Relaxed structures: Fm-3m BaF2(110) on Fddd Sc2Se3(001)

3 cells of BaF2(110) on 2 of Sc2Se3(001), with [1-1-2] along [100]; the film is strained by +2.0% and +1.7% in the plane and −1.5% along its normal. The learned potential PET-MAD placed the film on the substrate, for up to three pairs of terminations. DFT then relaxed up to 6 Å on each side of the interface, with the rest of the substrate held and the rest of the film rigid, and the same atoms of each slab alone.

The interface (27 Ba, 54 F, 32 Sc and 48 Se atoms), relaxed in r2SCAN+rVV10:
161
Lattice="-4.448 6.2713 0 -8.8421 -6.2713 0 0 0 53.76" pbc="T T F"
Se -8.993 -1.657 6.698
Se -2.348 -1.657 6.698
Se -10.946 1.654 6.7
Se -4.301 1.654 6.7
Sc -4.424 -3.13 7.071
Sc -2.227 3.141 7.071
Sc -7.746 -3.133 8.556
Sc -9.968 0.005 8.566
Sc -3.323 0.005 8.566
Sc -5.549 3.138 8.556
Se -12.201 -1.516 8.708
Se -5.556 -1.516 8.708
Se -7.738 1.521 8.706
Se -1.093 1.521 8.706
Se -6.617 -4.666 10.516
Se -8.868 -1.605 10.516
Se -4.42 1.606 10.516
Se -6.671 4.666 10.516
Sc -4.422 -3.135 10.609
Sc -2.225 3.136 10.609
Se -9.957 -4.668 12.488
Sc -7.744 -3.136 12.464
Se -5.53 -1.603 12.488
Se -7.76 1.603 12.488
Sc -5.547 3.136 12.464
Se -3.333 4.668 12.488
Sc -6.645 0 14.347
Sc 0 0 14.347
Se -6.643 -4.688 14.374
Sc -4.421 -3.136 14.402
Se -8.845 -1.583 14.374
Se -4.446 1.583 14.374
Sc -2.224 3.136 14.402
Se -6.648 4.688 14.374
Se -9.921 -4.718 16.261
Sc -7.744 -3.136 16.285
Se -5.566 -1.554 16.261
Se -7.724 1.554 16.261
Sc -5.547 3.136 16.285
Se -3.369 4.718 16.261
Se -6.664 -4.689 18.239
Se -8.823 -1.582 18.239
Sc -6.645 0 18.215
Sc 0 0 18.215
Se -4.467 1.582 18.239
Se -6.626 4.689 18.239
Se -5.544 -1.552 20.125
Sc -9.968 0 20.098
Sc -3.323 0 20.098
Se -7.746 1.552 20.125
Se -1.101 1.552 20.125
Se -3.347 4.719 20.125
Sc -7.744 -3.136 20.152
Sc -5.547 3.136 20.152
Se -8.858 -1.532 22.012
Se -2.213 -1.532 22.012
Sc -6.645 0 22.035
Sc 0 0 22.035
Se -11.077 1.532 22.012
Se -4.432 1.532 22.012
Sc -9.975 -0.006 23.931
Se -7.798 1.556 23.94
Se -12.146 -1.571 23.958
Se -5.529 -1.513 23.961
Sc -3.316 0.002 23.967
Se -1.103 1.515 23.984
Sc -4.436 -3.097 25.842
Sc -6.619 0.08 25.839
Se -6.643 -4.684 25.853
Se -8.85 -1.566 25.892
Se -4.394 1.552 25.915
Sc -2.213 3.079 25.884
Se -6.686 4.676 25.868
Sc -4.455 6.188 25.869
Sc -9.935 0.048 27.61
Se -5.623 -1.509 27.666
Se -1.153 1.409 27.696
Se -7.759 1.619 27.721
Se -12.037 -1.548 27.763
Sc -3.345 -0.098 27.913
F -2.735 -1.338 29.379
F -3.962 0.997 29.446
F -9.697 -0.134 29.58
Ba -5.169 3.23 30.003
Ba -9.468 -2.867 30.083
Ba -4.925 -3.247 30.19
F -7.267 -4.112 30.298
F -2.893 3.646 31.101
F -7.247 2.823 31.438
F -5.203 -1.413 31.949
F -9.558 -4.642 31.97
Ba -11.726 0.037 31.969
Ba -2.895 0.118 31.991
F -5.18 4.95 31.976
F -9.284 -1.392 32.143
F -4.995 1.576 32.112
Ba -7.262 0.256 32.2
F -9.573 1.498 32.261
F -7.335 -4.587 34.145
F -2.902 -1.42 34.142
Ba -5.088 3.295 34.124
Ba -9.53 -3.045 34.178
Ba -5.078 -3.009 34.209
F -11.726 -1.446 34.175
F -7.25 -1.439 34.203
F -2.873 1.68 34.165
F -7.286 1.737 34.276
F -9.505 -4.597 36.33
F -9.516 -1.427 36.329
F -5.086 -1.427 36.329
Ba -11.734 0.124 36.33
Ba -7.304 0.124 36.33
Ba -2.874 0.124 36.33
F -9.523 1.674 36.33
F -5.092 1.674 36.33
F -5.104 4.845 36.329
F -7.292 -4.562 38.473
Ba -9.51 -3.012 38.473
Ba -5.08 -3.012 38.473
F -11.729 -1.462 38.473
F -7.298 -1.462 38.473
F -2.868 -1.462 38.473
F -7.31 1.709 38.473
F -2.88 1.709 38.473
Ba -5.098 3.259 38.473
F -9.505 -4.597 40.617
F -9.516 -1.427 40.617
F -5.086 -1.427 40.617
Ba -11.734 0.124 40.617
Ba -7.304 0.124 40.617
Ba -2.874 0.124 40.617
F -9.523 1.674 40.617
F -5.092 1.674 40.617
F -5.104 4.845 40.617
Ba -9.512 -3.011 42.749
Ba -5.082 -3.011 42.749
Ba -5.1 3.26 42.749
F -7.291 -4.567 42.781
F -11.729 -1.457 42.781
F -7.299 -1.457 42.781
F -2.869 -1.457 42.781
F -7.309 1.704 42.781
F -2.879 1.704 42.781
F -9.506 -4.585 44.916
F -9.515 -1.436 44.914
F -5.085 -1.436 44.914
F -9.524 1.686 44.916
F -5.094 1.686 44.916
F -5.103 4.835 44.914
Ba -11.737 0.125 45.002
Ba -7.306 0.125 45.002
Ba -2.876 0.126 45.002
Ba -9.512 -3.012 46.932
Ba -5.082 -3.012 46.932
Ba -5.1 3.259 46.932
F -7.292 -4.439 47.017
F -11.727 -1.58 47.01
F -7.297 -1.58 47.01
F -2.867 -1.58 47.01
F -7.31 1.832 47.017
F -2.88 1.832 47.017

The strained slab of Fm-3m BaF2(110) alone (27 Ba and 54 F atoms), relaxed in r2SCAN+rVV10:
81
Lattice="-4.448 6.2713 0 -8.8421 -6.2713 0 0 0 30.24" pbc="T T F"
F -7.295 -4.443 6.576
F -11.73 -1.587 6.581
F -7.298 -1.593 6.584
F -2.87 -1.589 6.582
F -7.311 1.825 6.575
F -2.882 1.826 6.576
Ba -9.515 -3.019 6.664
Ba -5.083 -3.02 6.663
Ba -5.102 3.252 6.664
Ba -11.738 0.12 8.587
Ba -7.309 0.117 8.588
Ba -2.879 0.117 8.589
F -9.508 -4.595 8.678
F -9.517 -1.442 8.68
F -5.087 -1.443 8.681
F -9.525 1.677 8.678
F -5.096 1.677 8.679
F -5.104 4.83 8.68
F -7.293 -4.574 10.814
Ba -9.512 -3.02 10.847
Ba -5.082 -3.019 10.847
F -11.73 -1.465 10.815
F -7.301 -1.466 10.814
F -2.87 -1.465 10.814
F -7.312 1.697 10.815
F -2.881 1.697 10.815
Ba -5.1 3.252 10.846
F -9.506 -4.606 12.977
F -9.517 -1.435 12.977
F -5.087 -1.435 12.977
Ba -11.735 0.115 12.977
Ba -7.305 0.115 12.977
Ba -2.875 0.116 12.977
F -9.524 1.666 12.977
F -5.094 1.666 12.977
F -5.105 4.837 12.977
F -7.293 -4.571 15.121
Ba -9.511 -3.02 15.121
Ba -5.081 -3.02 15.121
F -11.73 -1.47 15.121
F -7.3 -1.47 15.121
F -2.87 -1.47 15.121
F -7.311 1.701 15.121
F -2.881 1.701 15.121
Ba -5.099 3.251 15.121
F -9.506 -4.606 17.264
F -9.517 -1.435 17.264
F -5.087 -1.435 17.264
Ba -11.735 0.115 17.265
Ba -7.305 0.115 17.265
Ba -2.875 0.116 17.265
F -9.524 1.666 17.264
F -5.094 1.666 17.264
F -5.105 4.837 17.264
F -7.293 -4.575 19.428
Ba -9.513 -3.019 19.396
Ba -5.083 -3.019 19.396
F -11.73 -1.465 19.428
F -7.301 -1.465 19.428
F -2.87 -1.465 19.428
F -7.311 1.696 19.428
F -2.881 1.696 19.428
Ba -5.101 3.252 19.396
F -9.507 -4.593 21.563
F -9.516 -1.445 21.561
F -5.086 -1.444 21.561
Ba -11.738 0.117 21.649
Ba -7.308 0.117 21.649
Ba -2.878 0.117 21.649
F -9.525 1.678 21.563
F -5.095 1.678 21.563
F -5.104 4.827 21.561
Ba -9.513 -3.02 23.579
Ba -5.083 -3.02 23.579
Ba -5.101 3.251 23.579
F -7.293 -4.448 23.665
F -11.728 -1.588 23.657
F -7.298 -1.588 23.657
F -2.868 -1.588 23.657
F -7.311 1.824 23.665
F -2.881 1.824 23.665
